Relaxed structures from a DFT study of these cases:
- the sublimation Cu4(C3F5O2)4(s) → Cu4(C3F5O2)4(g) (C3F5O2 has SMILES O=C([O-])C(F)(F)C(F)(F)F); molecular crystal, 2 formula units per primitive cell, an ordered model of a disordered crystal
- the sublimation 1/4 Cu4(C3F5O2)4(s) → CuC3F5O2(g) (C3F5O2 has SMILES O=C([O-])C(F)(F)C(F)(F)F); molecular crystal, 2 formula units per primitive cell, an ordered model of a disordered crystal
- gaseous Cu4(C3F5O2)4 in the saturated vapor over solid Cu4(C3F5O2)4 (C3F5O2 has SMILES O=C([O-])C(F)(F)C(F)(F)F); molecular crystal, 2 formula units per primitive cell, an ordered model of a disordered crystal
- gaseous CuC3F5O2 in the saturated vapor over solid Cu4(C3F5O2)4 (C3F5O2 has SMILES O=C([O-])C(F)(F)C(F)(F)F); molecular crystal, 2 formula units per primitive cell, an ordered model of a disordered crystal
- gaseous Cu4(C3F5O2)4 (C3F5O2 has SMILES O=C([O-])C(F)(F)C(F)(F)F); 2 formula units per primitive cell, an ordered model of a disordered crystal
- gaseous CuC3F5O2, the monomer of Cu4(C3F5O2)4 (C3F5O2 has SMILES O=C([O-])C(F)(F)C(F)(F)F); 2 formula units per primitive cell, an ordered model of a disordered crystal

They can include metastable forms, forms that only their symmetry keeps from distorting, and reference structures, such as a clean host or a free molecule. Many lattices were held, and may come from another functional.

The crystal (Cu4(C3F5O2)4), relaxed in rev-vdW-DF2 with the lattice free:
{"group": "P-1", "cell": {"a": 9.482, "b": 10.127, "c": 12.751, "alpha": 95.99, "beta": 111.14, "gamma": 92.02}, "sites": [["C", "2i", 0.0856, 0.5775, 0.3186], ["C", "2i", 0.0868, 0.4616, 0.7156], ["C", "2i", 0.131, 0.9859, 0.7411], ["C", "2i", 0.1617, 0.2364, 0.0647], ["C", "2i", 0.1876, 0.4895, 0.4028], ["C", "2i", 0.2057, 0.9175, 0.6616], ["C", "2i", 0.2504, 0.0078, 0.5861], ["C", "2i", 0.3344, 0.2473, 0.1387], ["C", "2i", 0.3566, 0.7026, 0.0536], ["C", "2i", 0.3636, 0.7947, 0.161], ["C", "2i", 0.3674, 0.214, 0.2609], ["C", "2i", 0.4212, 0.7344, 0.2738], ["Cu", "2i", 0.2318, 0.2455, 0.4898], ["Cu", "2i", 0.3254, 0.0322, 0.3991], ["Cu", "2i", 0.4241, 0.4586, 0.6002], ["Cu", "2i", 0.4907, 0.7497, 0.5064], ["F", "2i", 0.0034, 0.0416, 0.6789], ["F", "2i", 0.0855, 0.301, 0.1239], ["F", "2i", 0.0899, 0.8942, 0.7964], ["F", "2i", 0.1025, 0.8174, 0.5906], ["F", "2i", 0.1053, 0.1083, 0.0351], ["F", "2i", 0.1111, 0.7076, 0.3658], ["F", "2i", 0.115, 0.4695, 0.618], ["F", "2i", 0.1202, 0.5689, 0.2224], ["F", "2i", 0.1308, 0.5796, 0.7808], ["F", "2i", 0.1388, 0.2935, 0.9692], ["F", "2i", 0.17, 0.3676, 0.7706], ["F", "2i", 0.2214, 0.8355, 0.1417], ["F", "2i", 0.2272, 0.0812, 0.8175], ["F", "2i", 0.2566, 0.5959, 0.0341], ["F", "2i", 0.3091, 0.7721, 0.9636], ["F", "2i", 0.3294, 0.859, 0.7271], ["F", "2i", 0.3923, 0.3732, 0.1415], ["F", "2i", 0.4029, 0.1602, 0.0862], ["F", "2i", 0.4606, 0.9043, 0.1725], ["F", "2i", 0.4941, 0.6607, 0.064], ["O", "2i", 0.1458, 0.367, 0.3848], ["O", "2i", 0.2211, 0.1284, 0.5939], ["O", "2i", 0.3031, 0.5496, 0.4825], ["O", "2i", 0.3073, 0.9485, 0.5198], ["O", "2i", 0.3084, 0.1023, 0.266], ["O", "2i", 0.4124, 0.8062, 0.3589], ["O", "2i", 0.4506, 0.2981, 0.343], ["O", "2i", 0.475, 0.6224, 0.272]]}

A free molecule (12 C, 4 Cu, 20 F and 8 O atoms), relaxed in rev-vdW-DF2:
44
pbc="F F F"
F -4.798 -0.315 4.086
F -4.105 -1.064 2.144
F -4.236 1.106 2.51
F 1.127 4.328 -4.594
F -0.703 3.745 -3.518
F 1.129 4.25 -2.405
F 4.989 2.854 0.845
F 3.62 3.168 -0.85
F 5.777 2.902 -1.198
F -3.067 -4.938 -0.939
F -4.175 -3.36 0.134
F -3.93 -5.344 1.038
F -2.244 -1.291 4.208
F -2.421 0.891 4.582
F 2.425 2.077 -3.409
F 0.788 1.726 -4.863
F 4.577 0.682 -1.915
F 5.552 0.329 0.046
F -2.332 -3.473 2.209
F -1.224 -5.063 1.122
O -0.205 0.281 3.055
O -0.075 0.149 -2.981
O 2.859 0.985 1.125
O -1.641 -2.461 -0.891
O -1.73 0.314 1.363
O 0.34 1.71 -1.375
O 2.596 -0.457 -0.619
O -0.131 -2.518 0.814
C -1.372 0.195 2.574
C 0.371 1.255 -2.558
C 3.191 0.459 0.019
C -1.191 -2.873 0.22
C -3.937 -0.091 3.067
C 0.654 3.659 -3.52
C 4.733 2.512 -0.434
C -3.327 -4.402 0.276
C -2.482 -0.08 3.616
C 1.068 2.16 -3.603
C 4.516 0.976 -0.588
C -2.01 -3.951 0.966
Cu 1.274 0.569 1.981
Cu -0.797 -1.108 -1.831
Cu -0.533 0.804 0.011
Cu 1.076 -1.296 0.079

A free molecule (12 C, 4 Cu, 20 F and 8 O atoms), relaxed in rev-vdW-DF2:
44
pbc="F F F"
F -2.329 1.594 5.03
F -4.271 0.567 5.121
F -3.806 1.889 3.427
F 0.865 4.433 -4.891
F -0.651 2.845 -4.98
F -0.621 4.24 -3.281
F 5.32 -0.93 -0.689
F 5.682 0.47 0.969
F 6.531 0.875 -1.019
F -1.094 -5.345 0.377
F -2.538 -4.977 -1.24
F -3.221 -5.824 0.67
F -3.702 -0.813 2.821
F -2.204 -1.11 4.429
F 1.988 3.369 -2.674
F 1.812 1.865 -4.292
F 4.376 2.474 -0.418
F 4.019 1.077 -2.104
F -3.9 -3.178 0.379
F -2.434 -3.55 2.003
O -0.395 0.273 3.035
O -0.155 0.618 -2.946
O 2.632 1.128 1.084
O -2.019 -1.973 -1.081
O -1.93 0.498 1.365
O 0.24 2.051 -1.219
O 2.3 -0.304 -0.659
O -0.562 -2.274 0.647
C -1.561 0.217 2.544
C 0.334 1.661 -2.42
C 2.912 0.617 -0.04
C -1.641 -2.481 0.016
C -3.29 0.985 4.296
C 0.156 3.553 -4.156
C 5.462 0.378 -0.365
C -2.362 -4.953 0.102
C -2.686 -0.219 3.516
C 1.11 2.598 -3.379
C 4.176 1.166 -0.748
C -2.605 -3.515 0.648
Cu 1.073 0.668 1.975
Cu -1.036 -0.649 -1.922
Cu -0.728 1.097 0.065
Cu 0.753 -1.111 0.005

A free molecule (3 C, 1 Cu, 5 F and 2 O atoms), relaxed in rev-vdW-DF2:
11
pbc="F F F"
O -1.381 -1.679 -0.28
F 0.725 1.824 0.834
F -0.57 1.683 -0.94
F 1.62 1.704 -1.162
F 0.735 -0.756 -1.588
F 1.719 -0.675 0.397
Cu -2.518 -1.706 1.515
O -0.883 -0.499 1.56
C -0.656 -0.873 0.363
C 0.6 1.266 -0.387
C 0.608 -0.288 -0.313

A free molecule (3 C, 1 Cu, 5 F and 2 O atoms), relaxed in rev-vdW-DF2:
11
pbc="F F F"
O 0.184 -1.546 1.464
F 0.683 -0.725 -1.744
F 1.254 1.4 -1.824
F -0.864 0.838 -1.729
F 1.767 0.415 0.603
F 0.018 1.773 0.687
Cu -1.806 -2.205 1.83
O -1.664 -0.441 0.834
C -0.399 -0.572 0.913
C 0.374 0.52 -1.294
C 0.452 0.544 0.259
